Relaxed structures: Fm-3m ScSe(100) on Fm-3m Ir2P(100)

5 cells of ScSe(100) on 5 of Ir2P(100), with [03-1] along [01-3]; the film is strained by +1.4% and +1.4% in the plane and −0.2% along its normal. The learned potential PET-MAD placed the film on the substrate, for up to three pairs of terminations. DFT then relaxed up to 6 Å on each side of the interface, with the rest of the substrate held and the rest of the film rigid, and the same atoms of each slab alone.

The interface (50 Ir, 25 P, 25 Sc and 25 Se atoms), relaxed in r2SCAN+rVV10:
125
Lattice="3.911 7.822 0 -7.822 3.911 0 0 0 40.32" pbc="T T F"
P -1.955 1.954 7.37
P -5.866 5.864 7.37
P -1.955 5.864 7.37
P 1.956 5.864 7.37
P -1.955 9.775 7.37
Ir -3.909 1.953 8.617
Ir 0.002 1.954 8.617
Ir -5.864 3.909 8.616
Ir -1.953 3.909 8.616
Ir -3.909 5.864 8.617
Ir 0.002 5.864 8.617
Ir -5.864 7.82 8.616
Ir -1.953 7.82 8.616
Ir 1.958 7.82 8.616
Ir -3.909 9.775 8.617
P -7.82 3.911 9.999
P -3.909 3.911 9.999
P 0.002 3.911 9.999
P -3.909 7.822 9.999
P 0.002 7.822 9.999
Ir -3.909 1.955 11.382
Ir 0.002 1.955 11.382
Ir -5.864 3.91 11.381
Ir -1.953 3.91 11.381
Ir -3.909 5.866 11.382
Ir 0.002 5.866 11.382
Ir -5.864 7.821 11.381
Ir -1.953 7.821 11.381
Ir 1.958 7.821 11.381
Ir -3.909 9.777 11.382
P -1.956 1.956 12.752
P -5.867 5.867 12.752
P -1.956 5.867 12.752
P 1.956 5.867 12.752
P -1.956 9.777 12.752
Ir -3.911 1.956 14.135
Ir 0 1.956 14.135
Ir -5.867 3.911 14.135
Ir -1.955 3.911 14.135
Ir 1.956 3.911 14.135
Ir -3.911 5.867 14.135
Ir 0 5.867 14.135
Ir -1.955 7.822 14.135
Ir 1.956 7.822 14.135
Ir -3.911 9.777 14.135
P -3.936 3.9 15.507
P 0.027 3.925 15.508
P 0 7.822 15.523
P -3.917 7.853 15.519
P -3.905 11.703 15.518
Ir 0.013 1.936 16.836
Ir -1.953 3.913 16.785
Ir -3.921 5.888 16.837
Ir 0.011 5.883 16.894
Ir -1.969 7.848 16.935
Ir 1.97 7.8 16.935
Ir -0.009 9.764 16.888
Ir -5.868 3.903 16.954
Ir 1.958 3.922 16.955
Ir -3.911 9.779 16.976
P -1.911 1.945 18.187
P -1.995 5.881 18.191
P -5.865 5.869 18.262
P 1.968 5.895 18.41
P -1.968 9.758 18.404
Ir 0.014 2.085 19.518
Ir -1.966 3.912 19.464
Ir -3.923 5.753 19.519
Ir -3.852 1.944 19.594
Ir -0.06 5.885 19.605
Ir -5.768 3.884 19.742
Ir 1.864 3.949 19.745
Ir -1.957 7.778 19.728
Ir 1.959 7.877 19.73
Ir -3.908 9.784 19.765
Sc 0.169 0.525 21.502
Sc -4.063 7.313 21.504
Sc 1.334 6.078 21.743
Sc -1.304 9.579 21.743
Sc -1.929 3.917 21.859
Se 0.823 3.329 22.003
Se -4.705 4.502 21.995
Se -1.375 6.684 21.984
Se 1.403 8.971 21.994
Se -3.896 9.785 22.337
Se 0.388 0.788 24.691
Sc 0.83 3.509 24.701
Se -1.942 3.917 24.687
Sc -4.709 4.326 24.695
Se 1.171 6.245 24.687
Sc -1.554 6.684 24.716
Se -4.269 7.046 24.688
Sc 1.583 8.969 24.72
Se -1.143 9.411 24.687
Sc -3.899 9.783 24.885
Se -2.333 1.18 27.455
Se 0.796 3.527 27.455
Sc -1.942 3.918 27.455
Se -4.679 4.309 27.455
Sc -7.417 4.7 27.455
Sc 1.187 6.264 27.455
Se -1.551 6.655 27.455
Sc -4.288 7.047 27.455
Sc -1.159 9.393 27.455
Se -3.897 9.784 27.455
Se -1.944 3.909 30.098
Se -7.42 4.691 30.098
Se 1.185 6.255 30.098
Se -4.291 7.037 30.098
Se -1.162 9.384 30.098
Sc -2.333 1.171 30.224
Sc 0.796 3.517 30.224
Sc -4.68 4.3 30.224
Sc -1.551 6.646 30.224
Sc -3.898 9.775 30.224
Sc -1.942 3.913 32.659
Sc -7.418 4.696 32.659
Sc 1.187 6.26 32.659
Sc -4.289 7.042 32.659
Sc -1.16 9.389 32.659
Se -2.334 1.174 32.995
Se 0.795 3.521 32.995
Se -4.681 4.303 32.995
Se -1.552 6.649 32.995
Se -3.899 9.778 32.995

The strained slab of Fm-3m ScSe(100) alone (25 Sc and 25 Se atoms), relaxed in r2SCAN+rVV10:
50
Lattice="3.911 7.822 0 -7.822 3.911 0 0 0 25.6" pbc="T T F"
Se -2.321 1.186 7.158
Se 0.808 3.533 7.158
Se -4.668 4.315 7.158
Se -1.539 6.662 7.158
Se -3.886 9.79 7.158
Sc -1.93 3.924 7.582
Sc -7.406 4.706 7.582
Sc 1.198 6.27 7.582
Sc -4.277 7.052 7.582
Sc -1.148 9.399 7.582
Sc -2.321 1.186 9.935
Sc 0.808 3.532 9.935
Sc -4.667 4.315 9.935
Sc -1.539 6.661 9.935
Sc -3.885 9.79 9.935
Se -1.93 3.924 10.154
Se -7.405 4.706 10.154
Se 1.199 6.27 10.154
Se -4.276 7.053 10.154
Se -1.147 9.399 10.154
Se -2.32 1.19 12.806
Se 0.809 3.537 12.806
Sc -1.929 3.928 12.806
Se -4.667 4.319 12.806
Sc -7.404 4.71 12.806
Sc 1.2 6.274 12.806
Se -1.538 6.666 12.806
Sc -4.276 7.057 12.806
Sc -1.147 9.403 12.806
Se -3.884 9.794 12.806
Se -1.932 3.919 15.449
Se -7.407 4.701 15.449
Se 1.197 6.265 15.449
Se -4.278 7.048 15.449
Se -1.149 9.394 15.449
Sc -2.321 1.181 15.575
Sc 0.808 3.527 15.575
Sc -4.667 4.31 15.575
Sc -1.538 6.656 15.575
Sc -3.885 9.785 15.575
Sc -1.93 3.923 18.011
Sc -7.405 4.706 18.011
Sc 1.199 6.27 18.011
Sc -4.276 7.052 18.011
Sc -1.147 9.399 18.011
Se -2.321 1.184 18.346
Se 0.807 3.531 18.346
Se -4.668 4.313 18.346
Se -1.539 6.659 18.346
Se -3.886 9.788 18.346

The interface (50 Ir, 25 P, 25 Sc and 25 Se atoms), relaxed in r2SCAN+rVV10:
125
Lattice="3.911 7.822 0 -7.822 3.911 0 0 0 40.32" pbc="T T F"
Ir -3.894 1.954 7.203
Ir 0.017 1.954 7.203
Ir -5.856 3.909 7.204
Ir -1.945 3.909 7.204
Ir -3.894 5.865 7.203
Ir 0.017 5.865 7.203
Ir -5.856 7.82 7.204
Ir -1.945 7.82 7.204
Ir 1.966 7.82 7.204
Ir -3.894 9.776 7.203
P -7.815 3.913 8.454
P -3.904 3.913 8.454
P 0.007 3.913 8.454
P -3.904 7.824 8.454
P 0.007 7.824 8.454
Ir -3.909 1.956 9.881
Ir 0.002 1.957 9.881
Ir -5.864 3.911 9.881
Ir -1.953 3.911 9.881
Ir -3.909 5.868 9.881
Ir 0.002 5.868 9.881
Ir -5.864 7.822 9.881
Ir -1.953 7.822 9.881
Ir 1.958 7.822 9.881
Ir -3.909 9.778 9.881
P -1.955 1.956 11.249
P -5.866 5.867 11.249
P -1.955 5.867 11.249
P 1.956 5.867 11.249
P -1.955 9.778 11.249
Ir -3.911 1.956 12.622
Ir 0 1.956 12.622
Ir -5.867 3.911 12.622
Ir -1.955 3.911 12.622
Ir 1.956 3.911 12.622
Ir -3.911 5.867 12.622
Ir 0 5.867 12.622
Ir -1.955 7.822 12.622
Ir 1.956 7.822 12.622
Ir -3.911 9.777 12.622
P 0 0 14.005
P -3.911 3.911 14.005
P 0 3.911 14.005
P -3.911 7.822 14.005
P 0 7.822 14.005
Ir -3.9 1.956 15.375
Ir 0.011 1.961 15.424
Ir -5.864 3.915 15.372
Ir -1.951 3.913 15.398
Ir 1.955 3.929 15.424
Ir -3.912 5.866 15.424
Ir -0.003 5.864 15.395
Ir -1.953 7.819 15.37
Ir 1.962 7.818 15.413
Ir -3.912 9.778 15.369
P -1.96 9.768 16.698
P -1.955 1.961 16.761
P -5.85 5.887 16.779
P -1.934 5.875 16.763
P 1.943 5.871 16.78
Ir -5.852 3.911 18.142
Ir -3.904 9.76 18.14
Ir -3.903 1.954 18.157
Ir -1.941 3.895 18.232
Ir 0.004 5.845 18.23
Ir -1.929 7.819 18.152
Ir 0.002 1.944 18.291
Ir -3.886 5.851 18.283
Ir -5.854 7.795 18.302
Ir 1.972 7.828 18.255
P -3.825 7.841 19.432
P 0.018 7.852 19.431
P -3.868 11.649 19.447
P -3.956 3.869 19.482
P 0.01 3.931 19.567
Sc -2.088 2.213 20.42
Sc -5.974 5.681 20.378
Sc -1.761 7.004 21.015
Sc -4.447 9.691 21.117
Se -1.932 9.524 22.088
Se -2.395 4.49 22.244
Se -0.228 1.338 22.297
Sc 0.193 4.026 22.29
Se 0.833 6.586 22.27
Se -5.002 7.287 22.371
Sc -1.77 9.725 24.665
Sc -2.546 4.299 24.838
Sc -0.185 1.172 24.883
Se -2.937 1.571 24.94
Se -5.281 4.642 24.949
Sc 0.628 6.67 24.873
Sc -4.882 7.384 24.949
Se 0.201 3.922 25.015
Se -2.131 7.021 24.97
Se -4.473 10.15 24.965
Se -0.183 1.158 27.674
Sc -2.921 1.549 27.674
Sc 0.208 3.896 27.674
Se -2.529 4.287 27.674
Sc -5.267 4.678 27.674
Se 0.599 6.633 27.674
Sc -2.138 7.024 27.674
Se -4.876 7.416 27.674
Se -1.747 9.762 27.674
Sc -4.485 10.153 27.674
Se -2.923 1.54 30.317
Se 0.206 3.887 30.317
Se -5.27 4.669 30.317
Se -2.141 7.015 30.317
Se -4.487 10.144 30.317
Sc -0.183 1.149 30.443
Sc -2.53 4.277 30.443
Sc 0.599 6.624 30.443
Sc -4.877 7.406 30.443
Sc -1.748 9.753 30.443
Sc -2.921 1.545 32.878
Sc 0.208 3.891 32.878
Sc -5.268 4.673 32.878
Sc -2.139 7.02 32.878
Sc -4.485 10.149 32.878
Se -0.184 1.152 33.214
Se -2.531 4.281 33.214
Se 0.598 6.627 33.214
Se -4.877 7.409 33.214
Se -1.749 9.756 33.214
